Relaxed surfaces of Co2HAsO5 (Pnnm)

Miller indices refer to the conventional cell with roughly a = 8.3 Å, b = 8.6 Å, c = 6.0 Å. A slab's termination, or an adsorbate's site, needn't be the most stable one. Unless it was free, the lattice is the bulk crystal's, which may come from another functional.

A (101) slab with H added as an adsorbate (8 As, 16 Co, 9 H and 40 O atoms, net moment 1 μB), relaxed in r2SCAN+U with the first 24 atoms held:
73
Lattice="8.5455 0 0 -0.0001 10.3158 0 0 0 23.3801" pbc="T T F"
O 3.091 2.79 5.845
O 1.17 7.942 5.845
O 1.269 4.94 5.938
O 2.986 10.103 5.937
Co 3.985 1.239 6.749
H 5.058 3.371 6.705
Co 0.273 6.393 6.749
H 7.752 8.537 6.719
As 2.062 3.727 6.762
As 2.198 8.886 6.758
O 5.443 2.687 7.273
O 7.366 7.848 7.28
O 0.834 2.733 7.457
Co 7.401 3.001 7.549
O 3.43 7.893 7.451
Co 5.408 8.16 7.555
O 7.369 4.922 7.931
O 5.437 10.08 7.937
O 3.024 4.345 8.065
O 1.237 9.5 8.064
O 7.614 1.339 8.545
O 5.195 6.497 8.548
O 3.139 1.36 8.595
O 1.123 6.509 8.594
Co 1.081 1.1 8.617
Co 3.185 6.265 8.636
H 3.51 0.637 9.115
H 0.756 5.78 9.108
Co 0.014 8.118 9.142
As 6.4 0.369 9.199
Co 4.221 2.996 9.184
As 6.407 5.52 9.199
O 5.605 4.285 10.035
O 7.243 9.461 10.013
O 7.411 6.52 10.13
O 5.394 1.279 10.208
O 1.113 1.158 10.675
O 3.128 6.393 10.671
O 2.963 3.321 10.897
O 1.246 8.496 10.874
H 5.037 7.026 11.588
As 2.131 2.076 11.665
As 2.053 7.225 11.651
Co 8.519 9.874 11.669
H 7.715 1.866 11.79
Co 4.258 4.712 11.874
Co 5.317 1.376 12.243
O 0.854 6.189 12.241
O 5.426 6.371 12.183
Co 7.388 6.405 12.174
O 3.335 1.069 12.313
O 7.378 1.129 12.315
O 7.386 8.449 12.757
O 1.153 2.622 12.952
O 5.412 3.213 13
O 2.96 7.791 12.985
Co 1.054 4.547 13.308
Co 3.077 9.71 13.256
O 7.657 4.817 13.376
O 5.092 9.93 13.405
O 1.15 10.103 13.602
O 2.93 4.792 13.727
Co 4.344 6.227 13.875
As 6.433 9.088 14.002
Co 8.298 1.282 14.122
H 0.765 9.389 14.13
As 6.446 3.89 14.191
H 3.327 4.065 14.224
O 5.616 7.757 14.843
O 7.3 2.699 15.012
O 7.363 9.986 15.036
O 5.549 4.977 15.083
H 6.212 7.119 15.274

A (101) slab with H added as an adsorbate (8 As, 16 Co, 9 H and 40 O atoms, net moment 1 μB), relaxed in r2SCAN+U with the first 24 atoms held:
73
Lattice="8.5455 0 0 -0.0001 10.3158 0 0 0 23.3801" pbc="T T F"
O 3.091 2.79 5.845
O 1.17 7.942 5.845
O 1.269 4.94 5.938
O 2.986 10.103 5.937
Co 3.985 1.239 6.749
H 5.058 3.371 6.705
Co 0.273 6.393 6.749
H 7.752 8.537 6.719
As 2.062 3.727 6.762
As 2.198 8.886 6.758
O 5.443 2.687 7.273
O 7.366 7.848 7.28
O 0.834 2.733 7.457
Co 7.401 3.001 7.549
O 3.43 7.893 7.451
Co 5.408 8.16 7.555
O 7.369 4.922 7.931
O 5.437 10.08 7.937
O 3.024 4.345 8.065
O 1.237 9.5 8.064
O 7.614 1.339 8.545
O 5.195 6.497 8.548
O 3.139 1.36 8.595
O 1.123 6.509 8.594
Co 1.081 1.104 8.624
Co 3.185 6.265 8.63
H 3.51 0.637 9.116
H 0.746 5.791 9.116
Co 0.023 8.127 9.139
As 6.399 0.369 9.203
Co 4.21 2.999 9.185
As 6.396 5.505 9.197
O 5.59 4.274 10.026
O 7.249 9.463 10.023
O 7.424 6.463 10.139
O 5.393 1.272 10.213
O 3.167 6.47 10.647
O 1.122 1.189 10.683
O 2.963 3.364 10.889
O 1.239 8.537 10.866
H 5.06 7.078 11.556
As 2.096 7.292 11.635
As 2.135 2.123 11.667
Co 8.525 9.907 11.685
H 7.735 1.891 11.794
Co 4.286 4.771 11.857
Co 7.475 6.542 12.145
O 0.915 6.251 12.234
O 5.454 6.44 12.163
O 3.344 1.129 12.325
O 7.387 1.16 12.321
Co 5.33 1.427 12.25
O 1.151 2.671 12.947
O 7.4 8.475 12.854
O 5.429 3.273 12.987
O 2.993 7.874 12.964
Co 1.064 4.603 13.291
O 7.667 4.902 13.319
Co 3.087 9.782 13.28
O 5.097 9.994 13.437
O 1.156 10.167 13.603
O 2.947 4.851 13.704
Co 4.359 6.301 13.835
Co 8.3 1.343 14.135
As 6.42 9.148 14.064
H 0.779 9.454 14.137
As 6.47 3.978 14.154
H 3.348 4.136 14.214
O 5.589 7.824 14.894
O 7.334 2.801 14.986
O 5.576 5.065 15.052
O 7.353 10.065 15.078
H 6.172 7.135 15.269

A (101) slab with H added as an adsorbate (8 As, 16 Co, 9 H and 40 O atoms, net moment 1 μB), relaxed in r2SCAN+U with the first 24 atoms held:
73
Lattice="8.5455 0 0 -0.0001 10.3158 0 0 0 23.3801" pbc="T T F"
O 3.091 2.79 5.845
O 1.17 7.942 5.845
O 1.269 4.94 5.938
O 2.986 10.103 5.937
Co 3.985 1.239 6.749
H 5.058 3.371 6.705
Co 0.273 6.393 6.749
H 7.752 8.537 6.719
As 2.062 3.727 6.762
As 2.198 8.886 6.758
O 5.443 2.687 7.273
O 7.366 7.848 7.28
O 0.834 2.733 7.457
Co 7.401 3.001 7.549
O 3.43 7.893 7.451
Co 5.408 8.16 7.555
O 7.369 4.922 7.931
O 5.437 10.08 7.937
O 3.024 4.345 8.065
O 1.237 9.5 8.064
O 7.614 1.339 8.545
O 5.195 6.497 8.548
O 3.139 1.36 8.595
O 1.123 6.509 8.594
Co 1.08 1.104 8.632
Co 3.185 6.263 8.624
H 3.51 0.638 9.116
H 0.744 5.792 9.115
Co 0.018 8.127 9.133
As 6.398 0.371 9.201
Co 4.208 3 9.188
As 6.396 5.502 9.198
O 5.592 4.268 10.025
O 7.24 9.459 10.015
O 7.429 6.453 10.143
O 5.396 1.277 10.218
O 3.166 6.489 10.635
O 1.107 1.193 10.694
O 2.953 3.373 10.886
O 1.212 8.539 10.861
H 5.087 7.032 11.532
As 2.088 7.305 11.618
As 2.123 2.132 11.667
Co 8.471 9.88 11.706
H 7.768 1.891 11.822
Co 4.253 4.781 11.846
O 5.468 6.395 12.149
O 0.918 6.247 12.226
Co 7.483 6.584 12.153
O 3.332 1.15 12.338
O 7.382 1.175 12.343
Co 5.324 1.369 12.252
O 7.366 8.482 12.815
O 1.146 2.703 12.941
O 2.978 7.889 12.945
O 5.429 3.25 13.069
Co 1.132 4.623 13.283
Co 3.104 9.796 13.307
O 7.695 4.928 13.407
O 5.09 9.988 13.399
O 1.156 10.122 13.64
O 2.997 4.926 13.761
Co 4.361 6.433 13.804
As 6.588 3.861 14.123
As 6.33 9.006 14.095
H 0.79 9.373 14.132
Co 8.251 1.181 14.177
H 3.387 4.195 14.255
O 5.608 7.687 14.83
O 7.405 2.745 15.039
O 5.614 4.933 15.13
O 7.283 9.983 15.065
H 6.123 5.721 15.398

A (101) slab (8 As, 16 Co, 8 H and 40 O atoms), relaxed in r2SCAN+U with the first 24 atoms held:
72
Lattice="8.5455 0 0 -0.0001 10.3158 0 0 0 23.3801" pbc="T T F"
O 3.091 2.79 5.845
O 1.17 7.942 5.845
O 1.269 4.94 5.938
O 2.986 10.103 5.937
Co 3.985 1.239 6.749
H 5.058 3.371 6.705
Co 0.273 6.393 6.749
H 7.752 8.537 6.719
As 2.062 3.727 6.762
As 2.198 8.886 6.758
O 5.443 2.687 7.273
O 7.366 7.848 7.28
O 0.834 2.733 7.457
Co 7.401 3.001 7.549
O 3.43 7.893 7.451
Co 5.408 8.16 7.555
O 7.369 4.922 7.931
O 5.437 10.08 7.937
O 3.024 4.345 8.065
O 1.237 9.5 8.064
O 7.614 1.339 8.545
O 5.195 6.497 8.548
O 3.139 1.36 8.595
O 1.123 6.509 8.594
Co 1.078 1.105 8.635
Co 3.183 6.268 8.635
H 3.508 0.641 9.122
Co 4.223 2.977 9.15
H 0.754 5.793 9.124
As 6.403 0.365 9.2
As 6.405 5.52 9.199
Co 0.042 8.134 9.152
O 5.559 4.293 10.016
O 7.25 9.451 10.005
O 5.398 1.288 10.191
O 7.413 6.441 10.191
O 1.118 1.24 10.673
O 3.173 6.449 10.667
O 2.979 3.383 10.86
O 1.273 8.549 10.867
As 2.139 2.145 11.663
Co 4.307 4.686 11.722
H 5.012 6.986 11.714
As 2.129 7.32 11.661
Co 8.491 9.86 11.717
H 7.779 1.881 11.761
Co 5.361 1.403 12.238
Co 7.469 6.555 12.233
O 3.35 1.162 12.302
O 7.42 1.156 12.286
O 0.935 6.303 12.278
O 5.401 6.294 12.269
O 5.537 3.303 12.821
O 7.317 8.48 12.8
O 1.186 2.742 12.937
O 3.068 7.911 12.952
Co 1.14 4.659 13.303
Co 3.131 9.832 13.321
O 7.716 4.94 13.414
O 5.112 10.074 13.405
O 3.126 4.968 13.538
O 1.175 10.151 13.601
Co 8.262 1.28 14.133
As 6.48 3.948 14.12
H 3.555 4.301 14.098
Co 4.5 6.474 14.052
As 6.35 9.09 14.103
H 0.79 9.459 14.159
O 7.299 2.749 14.948
O 5.586 7.845 14.901
O 5.441 4.891 15.009
O 7.363 10.037 15.025
